Relaxed point defects in Ca2SeO (Pmmm)

Each is one defect in a periodic cell, named by the atoms that it adds and removes. Nearby atoms may have rearranged, and its site needn't be the most stable one. Unless it was free, the lattice is the bulk crystal's, which may come from another functional.

One Ca vacancy (Ca63O32Se32, charge -1, atomic moments summing to 0.7 μB), relaxed in r2SCAN:
127
Lattice="7.9622 -4.6042 0 -7.9622 -4.6042 0 0 0 -35.76" pbc="T T T"
Ca -3.989 -4.625 -35.745
Ca 0.012 -4.58 -35.746
Ca 3.972 -4.583 -35.746
Ca 0.011 -0.023 -35.745
O -3.983 -4.62 -33.467
O 0.007 -4.589 -33.467
O 3.979 -4.588 -33.466
O 0.007 -0.016 -33.466
Ca -0.001 -6.906 -33.34
Ca -3.975 -2.302 -33.343
Ca 0.043 -2.302 -33.176
Ca 3.943 -2.302 -33.176
O 1.994 -6.906 -32.373
Ca -1.988 -4.604 -32.257
Ca 5.974 -4.604 -32.257
O -1.957 -6.905 -32.068
Ca 1.992 -4.717 -32.122
Ca -5.968 -4.492 -32.122
O -2.02 -2.302 -32.069
O 1.993 -2.302 -32.006
Ca -1.813 -6.898 -29.743
Se -3.918 -4.703 -29.738
Se -0.06 -4.505 -29.738
Se 4.065 -4.504 -29.737
Ca -2.164 -2.31 -29.743
Ca 1.992 -2.302 -29.74
Se -0.078 -0.099 -29.738
O 1.993 -2.302 -27.474
O -1.956 -6.906 -27.424
Ca 1.992 -4.713 -27.357
Ca -5.968 -4.495 -27.358
O -2.021 -2.302 -27.423
Ca -1.988 -4.604 -27.221
Ca 5.975 -4.604 -27.22
O 1.993 -6.906 -27.132
Ca 0.039 -2.302 -26.309
Ca 3.947 -2.302 -26.308
Ca 0.003 -6.906 -26.154
Ca -3.98 -2.302 -26.154
O -3.985 -4.619 -25.997
O 0.008 -4.589 -25.997
O 3.977 -4.589 -25.999
O 0.009 -0.015 -25.998
Se -1.989 -6.906 -23.751
Ca -3.99 -4.628 -23.75
Ca 0.011 -4.579 -23.75
Ca 3.973 -4.58 -23.751
Se -1.988 -2.302 -23.756
Se 1.993 -2.302 -23.762
Ca 0.011 -0.025 -23.751
Se 1.989 -6.907 -23.681
Ca -1.985 -6.907 -20.819
Ca 1.992 -6.907 -20.797
Se -3.976 -4.614 -20.776
Se -0.003 -4.598 -20.776
Se 3.987 -4.593 -20.776
Ca -1.995 -2.302 -20.821
Ca 1.99 -2.302 -20.816
Se -0.003 -0.008 -20.776
Se -1.99 -6.906 -17.856
Ca -3.978 -4.606 -17.882
Ca -0.004 -4.603 -17.881
Ca 3.985 -4.603 -17.882
Se -1.991 -2.302 -17.855
Se 1.989 -2.304 -17.851
Ca -0.003 -0.001 -17.881
Se 1.991 -6.905 -17.847
Se -3.981 -4.605 -14.951
Se 0 -4.6 -14.952
Se 3.982 -4.603 -14.953
Se -0.001 -0.006 -14.951
Ca -1.985 -6.906 -14.941
Ca 1.986 -6.907 -14.937
Ca -1.99 -2.303 -14.942
Ca 1.989 -2.302 -14.938
Se -1.99 -6.906 -11.968
Se 1.99 -6.906 -11.967
Ca -3.981 -4.605 -12.023
Ca -0.001 -4.603 -12.023
Ca 3.981 -4.603 -12.023
Se -1.991 -2.302 -11.974
Se 1.99 -2.302 -11.972
Ca -0.001 -0.001 -12.023
O -3.981 -4.604 -9.754
O 0 -4.604 -9.754
O 3.981 -4.604 -9.754
O 0 0 -9.754
Ca 0 -6.906 -9.535
Ca -3.98 -2.302 -9.536
Ca -0.001 -2.302 -9.536
Ca 3.98 -2.302 -9.535
Ca -5.972 -4.604 -8.52
Ca -1.991 -4.604 -8.52
Ca 1.991 -4.603 -8.52
Ca 5.971 -4.604 -8.52
O -1.99 -6.906 -8.332
O 1.992 -6.906 -8.334
O -1.991 -2.302 -8.331
O 1.99 -2.302 -8.332
Se 0.003 -4.598 -6.05
Se 3.984 -4.598 -6.051
Se 0.002 -0.001 -6.052
Ca -1.986 -6.905 -6.018
Ca 1.993 -6.906 -6.02
Se -3.979 -4.608 -6.048
Ca -1.993 -2.301 -6.017
Ca 1.992 -2.301 -6.017
O -1.987 -6.906 -3.738
O 1.992 -6.906 -3.745
O -1.991 -2.302 -3.737
O 1.992 -2.302 -3.735
Ca -5.97 -4.601 -3.507
Ca -1.989 -4.604 -3.512
Ca 1.992 -4.607 -3.507
Ca 5.973 -4.604 -3.512
Ca -3.977 -6.906 -2.498
Ca 0.004 -6.906 -2.484
Ca 3.98 -6.906 -2.482
Ca -0.001 -2.302 -2.498
O -3.977 -4.608 -2.33
O -0.002 -4.6 -2.331
O 3.986 -4.599 -2.331
O -0.001 -0.004 -2.33
Se -1.987 -6.906 -0.056
Se 1.986 -6.906 -0.125
Se -1.985 -2.302 -0.056
Se 1.992 -2.3 -0.054

One interstitial O atom (Ca64O33Se32, charge -2), relaxed in r2SCAN:
129
Lattice="7.9622 -4.6042 0 -7.9622 -4.6042 0 0 0 -35.76" pbc="T T T"
Ca 0 -4.601 -35.75
Ca 0.002 -9.206 -35.745
Ca -3.984 -4.6 -35.746
Ca 3.981 -4.602 -35.75
O 0.006 -9.204 -33.477
O -3.988 -4.6 -33.477
O 0.002 -4.6 -33.486
O 3.978 -4.6 -33.486
Ca -3.989 -6.9 -33.237
Ca 0.007 -6.903 -33.237
Ca 3.972 -6.903 -33.237
Ca 0.006 -2.296 -33.237
Ca -5.972 -4.599 -32.184
Ca -1.989 -4.599 -32.226
Ca 1.99 -4.599 -32.22
Ca 5.968 -4.599 -32.227
O -1.991 -6.901 -32.096
O 1.989 -6.898 -32.076
O -1.991 -2.297 -32.096
O 1.99 -2.3 -32.078
Se 0.003 -9.203 -29.818
Se -3.987 -4.6 -29.815
Se -0.016 -4.599 -29.832
Se 3.994 -4.6 -29.832
Ca -1.992 -6.901 -29.742
Ca 1.99 -6.851 -29.694
Ca -1.992 -2.297 -29.742
Ca 1.989 -2.347 -29.696
O -1.994 -6.9 -27.501
O 1.988 -6.881 -27.477
O -1.993 -2.296 -27.501
O 1.989 -2.314 -27.478
Ca -5.974 -4.598 -27.204
Ca -2.033 -4.598 -27.243
Ca 6.009 -4.598 -27.243
Ca 1.988 -4.597 -26.937
Ca -3.953 -6.9 -26.192
Ca -0.034 -6.9 -26.194
Ca -3.952 -2.296 -26.192
Ca -0.033 -2.296 -26.193
O -0.126 -4.598 -26.069
O 4.102 -4.598 -26.068
O -7.942 -4.598 -26.046
O -4.007 -4.598 -26.045
Se 1.987 -6.61 -24.061
Se 1.987 -2.586 -24.062
Se -1.991 -6.903 -23.768
Se -1.99 -2.297 -23.776
Ca -0.081 -4.6 -23.715
Ca 4.057 -4.599 -23.714
Ca -7.783 -4.597 -23.646
Ca -4.166 -4.598 -23.645
O -5.976 -4.596 -22.447
Ca 1.986 -7.348 -21.145
Ca 1.991 -1.847 -21.149
Ca -2 -6.904 -20.769
Se 0.054 -4.613 -20.826
Se 3.921 -4.598 -20.826
Ca -1.997 -2.303 -20.773
Se -3.704 -4.602 -20.579
Se 7.673 -4.604 -20.578
Ca 0.022 -4.606 -17.987
Ca 3.954 -4.607 -17.988
Se 1.986 -6.932 -17.856
Se 1.987 -2.282 -17.857
Se -1.991 -6.909 -17.765
Ca -3.971 -4.608 -17.815
Ca 7.947 -4.609 -17.809
Se -1.993 -2.305 -17.767
Ca 1.984 -6.893 -14.991
Ca 1.986 -2.323 -14.992
Ca -1.987 -6.909 -14.942
Se -3.989 -4.607 -14.864
Se 0 -4.604 -14.916
Se 3.978 -4.607 -14.918
Ca -1.989 -2.305 -14.944
Se 0.004 -0.006 -14.862
Ca -7.955 -4.607 -12.016
Ca -3.987 -4.607 -12.014
Ca 0.004 -4.607 -12.037
Ca 3.978 -4.607 -12.036
Se -1.99 -6.908 -11.908
Se 1.991 -6.906 -11.915
Se -1.991 -2.306 -11.91
Se 1.99 -2.308 -11.921
O -3.983 -4.607 -9.712
O 0.001 -4.607 -9.724
O 3.981 -4.607 -9.724
O 0.003 -0.002 -9.714
Ca 0.002 -6.907 -9.544
Ca -3.981 -2.303 -9.544
Ca 0.002 -2.306 -9.545
Ca 3.98 -2.306 -9.544
Ca -5.972 -4.606 -8.527
Ca -1.989 -4.606 -8.535
Ca 1.991 -4.606 -8.536
Ca 5.971 -4.606 -8.535
O -1.99 -6.908 -8.298
O 1.991 -6.907 -8.296
O -1.99 -2.304 -8.298
O 1.99 -2.305 -8.297
Ca -1.991 -6.907 -6.017
Ca 1.991 -6.906 -6.015
Se -3.981 -4.605 -6.012
Se 0.001 -4.605 -6.012
Se 3.981 -4.605 -6.011
Ca -1.991 -2.303 -6.017
Ca 1.991 -2.304 -6.015
Se 0 -0.001 -6.012
O -1.99 -6.905 -3.71
O 1.99 -6.905 -3.709
O -1.99 -2.301 -3.71
O 1.99 -2.302 -3.709
Ca -5.971 -4.603 -3.516
Ca -1.991 -4.603 -3.517
Ca 1.991 -4.603 -3.516
Ca 5.972 -4.603 -3.517
Ca -3.98 -6.904 -2.488
Ca -0.001 -6.905 -2.487
Ca 3.982 -6.905 -2.486
Ca 0 -2.3 -2.487
O 0.001 -9.206 -2.314
O -3.981 -4.602 -2.314
O 0 -4.602 -2.317
O 3.982 -4.602 -2.317
Se -1.99 -6.902 -0.034
Se 1.987 -6.904 -0.038
Se -1.988 -2.299 -0.035
Se 1.991 -2.299 -0.039

One interstitial O atom (Ca64O33Se32, charge -1, atomic moments summing to 0.7 μB), relaxed in r2SCAN:
129
Lattice="7.9622 -4.6042 0 -7.9622 -4.6042 0 0 0 -35.76" pbc="T T T"
Ca 0 -4.601 -35.751
Ca 3.983 -4.601 -35.751
Ca 0.001 -9.205 -35.749
Ca -3.982 -4.601 -35.75
O 0.002 -9.204 -33.457
O -3.982 -4.6 -33.458
O 0.001 -4.6 -33.463
O 3.981 -4.6 -33.462
Ca -3.983 -6.901 -33.248
Ca 0.002 -6.903 -33.248
Ca 3.98 -6.902 -33.248
Ca 0.003 -2.297 -33.247
Ca -5.971 -4.6 -32.204
Ca -1.988 -4.6 -32.219
Ca 1.991 -4.599 -32.219
Ca 5.97 -4.6 -32.215
O -1.99 -6.901 -32.067
O 1.991 -6.901 -32.063
O -1.99 -2.298 -32.067
O 1.991 -2.298 -32.062
Se 0.003 -9.205 -29.772
Se -3.984 -4.602 -29.766
Se -0.004 -4.602 -29.773
Se 3.988 -4.602 -29.774
Ca -1.99 -6.896 -29.729
Ca 1.991 -6.878 -29.716
Ca -1.99 -2.305 -29.729
Ca 1.991 -2.324 -29.715
O -1.992 -6.899 -27.46
O 1.991 -6.896 -27.46
O -1.992 -2.304 -27.46
O 1.991 -2.306 -27.46
Ca -5.972 -4.601 -27.225
Ca -2.027 -4.601 -27.203
Ca 5.997 -4.601 -27.236
Ca 1.995 -4.601 -27.11
Ca -3.969 -6.902 -26.191
Ca -0.012 -6.902 -26.203
Ca -3.968 -2.3 -26.19
Ca -0.012 -2.3 -26.203
O 4.055 -4.602 -26.056
O -7.942 -4.601 -26.023
O -4.027 -4.601 -25.983
O -0.065 -4.601 -26.048
Se 2 -6.705 -23.969
Se 2 -2.501 -23.968
Se -2 -6.888 -23.782
Se -2 -2.316 -23.781
Ca -7.874 -4.603 -23.679
Ca -0.057 -4.603 -23.733
Ca 4.041 -4.602 -23.738
Ca -4.257 -4.603 -23.632
O -6.259 -4.602 -22.097
Ca 1.981 -7.182 -21.014
Ca 1.989 -2.028 -21.013
Ca -1.979 -6.852 -20.807
Se 0.09 -4.604 -20.819
Se 3.991 -4.6 -20.814
Ca -1.982 -2.357 -20.809
Se -3.731 -4.606 -20.672
Se 7.687 -4.604 -20.672
Ca 0.037 -4.605 -17.955
Ca 3.99 -4.605 -17.955
Se 2.013 -6.939 -17.911
Se 2.014 -2.271 -17.909
Se -1.97 -6.913 -17.828
Ca -7.95 -4.605 -17.812
Ca -3.941 -4.604 -17.848
Se -1.969 -2.299 -17.826
Ca -1.983 -6.904 -14.952
Ca 1.997 -6.897 -14.991
Se 0.015 -4.606 -14.956
Se 3.98 -4.604 -14.959
Ca -1.982 -2.305 -14.952
Ca 1.995 -2.313 -14.99
Se -7.948 -4.604 -14.905
Se -3.984 -4.605 -14.922
Se 1.993 -6.904 -11.961
Ca -7.956 -4.604 -12.022
Ca -3.986 -4.604 -12.029
Ca 0.005 -4.604 -12.041
Ca 3.979 -4.604 -12.042
Se 1.992 -2.304 -11.959
Se -1.99 -6.906 -11.946
Se -1.991 -2.303 -11.946
O -3.984 -4.604 -9.74
O 0 -4.604 -9.745
O 3.98 -4.604 -9.746
O 0.002 0 -9.735
Ca 0.001 -6.905 -9.552
Ca 3.979 -6.905 -9.553
Ca 0 -2.303 -9.551
Ca 3.979 -2.303 -9.553
Ca -5.971 -4.604 -8.526
Ca -1.992 -4.604 -8.533
Ca 1.99 -4.604 -8.534
Ca 5.97 -4.604 -8.532
O -1.992 -6.906 -8.321
O 1.99 -6.905 -8.32
O -1.992 -2.302 -8.32
O 1.99 -2.303 -8.32
Ca -1.991 -6.906 -6.023
Ca 1.991 -6.904 -6.022
Se -7.961 -4.603 -6.024
Se -3.981 -4.604 -6.025
Se -0.001 -4.603 -6.027
Se 3.981 -4.603 -6.027
Ca -1.991 -2.301 -6.022
Ca 1.99 -2.302 -6.021
O -1.99 -6.904 -3.716
O 1.991 -6.904 -3.716
O -1.99 -2.3 -3.716
O 1.991 -2.3 -3.715
Ca -5.971 -4.602 -3.522
Ca -1.99 -4.602 -3.522
Ca 1.991 -4.602 -3.522
Ca 5.972 -4.602 -3.522
Ca -3.98 -6.903 -2.491
Ca 0 -6.903 -2.491
Ca 3.982 -6.903 -2.491
Ca 0 -2.299 -2.491
O 0.001 -9.205 -2.314
O -3.981 -4.601 -2.314
O 0.001 -4.601 -2.316
O 3.982 -4.601 -2.315
Se -1.991 -6.903 -0.022
Se 1.993 -6.904 -0.025
Se -1.992 -2.3 -0.021
Se 1.991 -2.3 -0.023

One interstitial Se atom (Ca64O32Se33, charge -2), loosely relaxed in r2SCAN:
129
Lattice="7.9622 -4.6042 0 -7.9622 -4.6042 0 0 0 -35.76" pbc="T T T"
O -3.987 -4.639 -33.551
O 0.005 -0.035 -33.551
O 0.01 -4.638 -33.54
O 3.97 -4.639 -33.541
Ca 0.012 -6.94 -33.304
Ca -3.993 -2.336 -33.302
Ca 0.013 -2.339 -33.3
Ca 3.97 -2.339 -33.299
Ca -5.972 -4.642 -32.285
Ca -1.992 -4.642 -32.307
Ca 5.974 -4.642 -32.309
O -1.989 -6.945 -32.172
Ca 1.991 -4.641 -32.244
O -1.991 -2.34 -32.174
O 1.99 -6.947 -32.145
O 1.991 -2.336 -32.139
Se -3.957 -4.647 -29.918
Se 0.007 -4.642 -29.894
Se 3.974 -4.643 -29.892
Se -0.022 -0.043 -29.917
Ca -1.988 -6.955 -29.84
Ca 1.992 -7.004 -29.763
Ca -1.993 -2.342 -29.842
Ca 1.994 -2.284 -29.75
O -1.994 -6.964 -27.604
O 1.988 -6.962 -27.563
O -1.993 -2.355 -27.605
O 1.99 -2.329 -27.537
Ca -1.961 -4.66 -27.406
Ca 5.926 -4.657 -27.388
Ca 1.986 -4.658 -27.226
Ca -5.969 -4.632 -26.902
Ca -0.046 -6.974 -26.284
Ca -3.937 -2.369 -26.282
Ca -0.039 -2.336 -26.319
Ca 4.019 -2.344 -26.298
O -0.043 -4.652 -26.15
O 7.784 -4.675 -26.154
O -3.8 -4.681 -26.148
O 3.999 -4.656 -26.138
Se 1.995 -7.427 -24.298
Se 1.974 -2.138 -24.127
Se -1.978 -6.941 -23.816
Ca -3.976 -4.694 -23.785
Ca -0.194 -4.569 -23.85
Ca 4.048 -4.591 -23.808
Se -2.055 -2.306 -23.805
Ca -0.035 -0.077 -23.794
Se 1.897 -4.977 -22.297
Ca 1.934 -2.546 -20.885
Ca 1.979 -7.177 -20.764
Se -4.07 -4.691 -20.811
Se 0.021 -0.071 -20.802
Ca -1.948 -6.826 -20.724
Ca -2.099 -2.196 -20.711
Se 4.341 -4.424 -20.477
Se -0.475 -4.408 -20.421
Ca -3.95 -4.624 -17.917
Ca 7.915 -4.62 -17.9
Se 1.975 -6.923 -17.802
Ca 3.988 -4.557 -17.77
Se 1.972 -2.283 -17.787
Se -1.972 -6.878 -17.688
Ca -0.045 -4.556 -17.75
Se -2.045 -2.245 -17.68
Se -0.009 -9.201 -14.867
Ca -2.005 -6.897 -14.887
Ca 1.987 -6.921 -14.946
Se -3.991 -4.599 -14.873
Ca -2.015 -2.285 -14.885
Ca 1.985 -2.277 -14.934
Se -0.001 -4.592 -14.818
Se 3.953 -4.591 -14.824
Ca -3.995 -4.608 -12.014
Ca -0.003 -4.608 -11.99
Ca 3.961 -4.608 -11.995
Ca -0.007 -0.004 -12.009
Se -2.001 -6.909 -11.875
Se 1.979 -6.914 -11.892
Se -2 -2.304 -11.874
Se 1.979 -2.299 -11.884
O -3.994 -4.613 -9.712
O -0.01 -4.613 -9.7
O 3.963 -4.613 -9.703
O -0.013 -0.009 -9.709
Ca -0.012 -6.917 -9.527
Ca -3.996 -2.313 -9.53
Ca -0.012 -2.31 -9.526
Ca 3.966 -2.31 -9.528
Ca -5.984 -4.616 -8.529
Ca -2.005 -4.616 -8.528
Ca 1.978 -4.616 -8.518
Ca 5.957 -4.616 -8.529
O -2.004 -6.918 -8.3
O 1.978 -6.919 -8.3
O -2.005 -2.314 -8.301
O 1.978 -2.313 -8.299
Ca -2 -6.923 -6.028
Ca 1.98 -6.924 -6.028
Se -3.992 -4.62 -6.023
Se -0.011 -4.62 -6.023
Se 3.971 -4.62 -6.022
Ca -2.001 -2.319 -6.029
Ca 1.98 -2.317 -6.027
Se -0.011 -0.016 -6.025
O -2 -6.929 -3.735
O 1.981 -6.929 -3.735
O -2 -2.325 -3.735
O 1.981 -2.325 -3.734
Ca -5.981 -4.627 -3.54
Ca -1.998 -4.627 -3.541
Ca 1.982 -4.627 -3.54
Ca 5.963 -4.627 -3.541
Ca -0.009 -6.931 -2.521
Ca -3.99 -2.326 -2.522
Ca -0.01 -2.327 -2.521
Ca 3.973 -2.327 -2.521
O -3.989 -4.629 -2.355
O -0.008 -4.629 -2.351
O 3.973 -4.629 -2.351
O -0.009 -0.025 -2.354
Se -1.995 -6.933 -0.083
Se 1.99 -6.934 -0.084
Se -2 -2.329 -0.083
Se 1.987 -2.329 -0.084
Ca -3.986 -4.636 -0.042
Ca -0.001 -4.632 -0.037
Ca 3.973 -4.63 -0.037
Ca -0.004 -0.03 -0.042

One interstitial Se atom (Ca64O32Se33, charge -1, atomic moments summing to 0.6 μB), loosely relaxed in r2SCAN:
129
Lattice="7.9622 -4.6042 0 -7.9622 -4.6042 0 0 0 -35.76" pbc="T T T"
O -3.988 -4.633 -33.517
O 0.001 -4.632 -33.51
O 3.972 -4.632 -33.509
O -0.001 -0.029 -33.518
Ca 0.003 -6.933 -33.304
Ca -3.992 -2.33 -33.305
Ca 0.003 -2.332 -33.298
Ca 3.97 -2.331 -33.298
Ca -5.976 -4.633 -32.279
Ca -1.996 -4.634 -32.289
Ca 1.986 -4.631 -32.258
Ca 5.97 -4.633 -32.295
O -1.993 -6.936 -32.135
O 1.986 -6.936 -32.125
O -1.997 -2.33 -32.137
O 1.987 -2.328 -32.113
Se -3.98 -4.63 -29.859
Se 0 -4.626 -29.851
Se -0.012 -0.031 -29.851
Ca 1.984 -6.96 -29.791
Ca -1.994 -6.948 -29.824
Se 3.969 -4.628 -29.846
Ca -1.997 -2.324 -29.827
Ca 1.992 -2.298 -29.77
O -2.013 -6.952 -27.562
O 1.977 -6.931 -27.563
O -1.997 -2.337 -27.568
O 1.985 -2.318 -27.511
Ca -1.99 -4.647 -27.393
Ca 1.973 -4.644 -27.26
Ca 5.917 -4.639 -27.339
Ca -5.972 -4.608 -27.106
Ca -0.051 -6.946 -26.299
Ca -3.949 -2.347 -26.302
Ca -0.03 -2.317 -26.345
Ca 3.994 -2.343 -26.288
O -3.862 -4.676 -26.138
O 7.834 -4.661 -26.143
O -0.056 -4.624 -26.127
O 3.956 -4.642 -26.085
Se 2.013 -7.458 -24.323
Se 1.938 -2.237 -23.96
Ca -0.28 -4.451 -23.865
Se -1.99 -6.939 -23.829
Ca -3.967 -4.724 -23.801
Se -2.124 -2.246 -23.796
Ca -0.077 -0.071 -23.81
Ca 3.908 -4.581 -23.745
Se 1.66 -5.53 -22.378
Ca 1.966 -2.489 -20.895
Ca -1.824 -6.832 -20.804
Se -3.935 -4.742 -20.794
Ca -2.085 -2.153 -20.759
Se 0.025 -0.072 -20.781
Se 4.224 -4.374 -20.642
Ca 2.079 -7.377 -20.544
Se -0.305 -4.28 -20.533
Se -1.93 -6.881 -17.776
Se 2.003 -6.925 -17.763
Ca -3.921 -4.665 -17.848
Ca -0.003 -4.54 -17.786
Ca 3.998 -4.538 -17.832
Se 2.002 -2.278 -17.811
Se -2.043 -2.248 -17.753
Ca -0.02 -0.042 -17.839
Se 0 -9.207 -14.888
Ca -1.977 -6.901 -14.907
Ca 1.991 -6.91 -14.901
Se -3.975 -4.605 -14.893
Se 0.004 -4.591 -14.872
Se 3.976 -4.589 -14.883
Ca -1.998 -2.285 -14.9
Ca 1.991 -2.29 -14.92
Ca -3.986 -4.612 -12.006
Ca -0.005 -4.607 -12.001
Ca 3.972 -4.605 -12.004
Ca -0.006 -0.006 -12.005
Se -1.995 -6.909 -11.917
Se 1.985 -6.911 -11.917
Se -1.996 -2.303 -11.915
Se 1.983 -2.301 -11.92
O -3.993 -4.614 -9.724
O -0.011 -4.613 -9.722
O 3.968 -4.613 -9.723
O -0.012 -0.009 -9.724
Ca -0.012 -6.917 -9.532
Ca -3.994 -2.312 -9.534
Ca -0.012 -2.311 -9.529
Ca 3.968 -2.312 -9.531
Ca -5.984 -4.616 -8.528
Ca -2.003 -4.616 -8.527
Ca 1.978 -4.616 -8.525
Ca 5.958 -4.616 -8.528
O -2.002 -6.919 -8.312
O 1.979 -6.919 -8.312
O -2.003 -2.314 -8.311
O 1.979 -2.314 -8.31
Ca -1.999 -6.923 -6.029
Ca 1.983 -6.924 -6.028
Se -3.99 -4.62 -6.029
Se -0.009 -4.621 -6.028
Se 3.973 -4.621 -6.029
Ca -1.999 -2.319 -6.028
Ca 1.983 -2.318 -6.028
Se -0.01 -0.017 -6.027
O -1.997 -6.928 -3.735
O 1.984 -6.928 -3.734
O -1.998 -2.324 -3.734
O 1.984 -2.324 -3.734
Ca -5.978 -4.626 -3.54
Ca -1.997 -4.626 -3.54
Ca 1.984 -4.626 -3.54
Ca 5.965 -4.626 -3.539
Ca -0.007 -6.929 -2.518
Ca -3.988 -2.325 -2.517
Ca -0.007 -2.326 -2.519
Ca 3.975 -2.326 -2.519
O -3.987 -4.628 -2.342
O -0.006 -4.627 -2.34
O 3.974 -4.627 -2.34
O -0.006 -0.024 -2.342
Se -1.994 -6.93 -0.059
Se 1.983 -6.932 -0.062
Se -1.991 -2.326 -0.059
Se 1.988 -2.326 -0.058
Ca -3.984 -4.629 -0.034
Ca -0.002 -4.628 -0.031
Ca 3.976 -4.63 -0.031
Ca -0.003 -0.027 -0.034

One interstitial Ca atom (Ca65O32Se32, charge +2), loosely relaxed in r2SCAN:
129
Lattice="7.9622 -4.6042 0 -7.9622 -4.6042 0 0 0 -35.76" pbc="T T T"
Se -1.992 -6.898 -35.717
Se -1.992 -2.299 -35.728
Ca -5.977 -4.584 -34.299
O -0.002 -9.206 -33.457
O -3.993 -4.6 -33.445
O 0.003 -4.6 -33.438
O 3.974 -4.599 -33.441
Ca -3.94 -6.926 -33.2
Ca -0.048 -6.879 -33.196
Ca 4.027 -6.876 -33.202
Ca -0.046 -2.321 -33.195
Ca 1.99 -4.604 -32.212
O 1.991 -6.99 -32.061
Ca -1.98 -4.599 -32.134
Ca 5.956 -4.6 -32.136
O 1.989 -2.223 -32.05
O -1.994 -6.901 -31.992
O -1.993 -2.298 -31.992
Ca -5.957 -4.605 -31.587
Se -0.004 -4.605 -29.756
Se 3.984 -4.607 -29.752
Ca -1.991 -6.907 -29.623
Ca 1.99 -6.784 -29.573
Se -3.947 -4.602 -29.626
Se 7.939 -4.603 -29.639
Ca 1.991 -2.427 -29.575
Ca -1.989 -2.299 -29.625
O -1.992 -6.905 -27.387
O 1.991 -6.891 -27.372
O -1.99 -2.301 -27.387
O 1.99 -2.317 -27.373
Ca -5.972 -4.605 -27.11
Ca -1.994 -4.603 -27.111
Ca 5.975 -4.603 -27.111
Ca 1.99 -4.604 -27.011
Ca -3.97 -6.9 -26.104
Ca -0.014 -6.908 -26.106
Ca -3.968 -2.304 -26.104
Ca -0.013 -2.296 -26.104
O 0.001 -9.205 -25.966
O -3.983 -4.601 -25.963
O -0.02 -4.602 -25.956
O 4 -4.602 -25.956
Se -1.993 -6.898 -23.779
Se 1.989 -6.896 -23.793
Se -1.994 -2.296 -23.777
Se 1.99 -2.308 -23.782
Ca 0 -9.205 -23.648
Ca -3.985 -4.6 -23.645
Ca -0.012 -4.6 -23.64
Ca 3.991 -4.601 -23.639
Se -0.002 -9.2 -20.774
Ca 1.993 -6.895 -20.753
Se -3.984 -4.596 -20.778
Se -0.003 -4.592 -20.769
Se 3.977 -4.593 -20.769
Ca -1.997 -6.897 -20.747
Ca -1.999 -2.292 -20.746
Ca 1.994 -2.294 -20.749
Ca -0.005 -9.2 -17.854
Se -1.996 -6.901 -17.873
Se 1.992 -6.899 -17.875
Ca -3.979 -4.595 -17.859
Ca -0.006 -4.595 -17.854
Ca 3.984 -4.595 -17.856
Se -1.991 -2.296 -17.864
Se 1.989 -2.295 -17.863
Se -0.003 -9.196 -14.963
Ca -1.995 -6.894 -14.96
Ca 1.989 -6.896 -14.96
Se -3.985 -4.594 -14.967
Se 0.001 -4.594 -14.967
Se 3.974 -4.592 -14.964
Ca -1.993 -2.29 -14.959
Ca 1.986 -2.288 -14.964
Ca -0.006 -9.19 -12.077
Ca -3.986 -4.586 -12.079
Ca -0.006 -4.587 -12.077
Ca 3.978 -4.587 -12.076
Se -1.998 -6.889 -11.973
Se 1.987 -6.889 -11.976
Se -1.997 -2.286 -11.968
Se 1.985 -2.286 -11.974
O -0.004 -9.19 -9.78
O -3.992 -4.585 -9.781
O -0.005 -4.585 -9.778
O 3.97 -4.585 -9.777
Ca -3.993 -6.887 -9.616
Ca -0.003 -6.887 -9.617
Ca 3.968 -6.887 -9.616
Ca -0.003 -2.283 -9.616
Ca -5.979 -4.584 -8.609
Ca -2 -4.584 -8.624
Ca 1.982 -4.584 -8.607
Ca 5.965 -4.583 -8.624
O -1.998 -6.886 -8.375
O 1.983 -6.886 -8.362
O -1.999 -2.282 -8.376
O 1.983 -2.283 -8.362
Ca -1.998 -6.89 -6.138
Ca 1.984 -6.895 -6.117
Ca -1.997 -2.284 -6.138
Ca 1.982 -2.28 -6.115
Se -0.005 -9.19 -6.029
Se -3.991 -4.588 -6.03
Se -0.003 -4.59 -6.022
Se 3.967 -4.589 -6.026
O -1.998 -6.891 -3.779
O 1.98 -6.892 -3.755
O -2 -2.287 -3.779
O 1.981 -2.285 -3.752
Ca -1.984 -4.589 -3.691
Ca 5.948 -4.589 -3.692
Ca -5.982 -4.589 -3.618
Ca 1.981 -4.59 -3.628
Ca 3.98 -6.877 -2.653
Ca -0.019 -2.303 -2.651
Ca 3.982 -2.302 -2.652
Ca -0.019 -6.878 -2.649
O -3.93 -4.59 -2.372
O 7.894 -4.591 -2.37
O -0.015 -4.59 -2.311
O 3.98 -4.59 -2.313
Ca -3.58 -4.599 -0.232
Ca 7.546 -4.599 -0.226
Se 1.983 -6.932 -0.098
Se 1.982 -2.252 -0.08
Ca 0.059 -4.596 -0.035
Ca 3.911 -4.596 -0.038
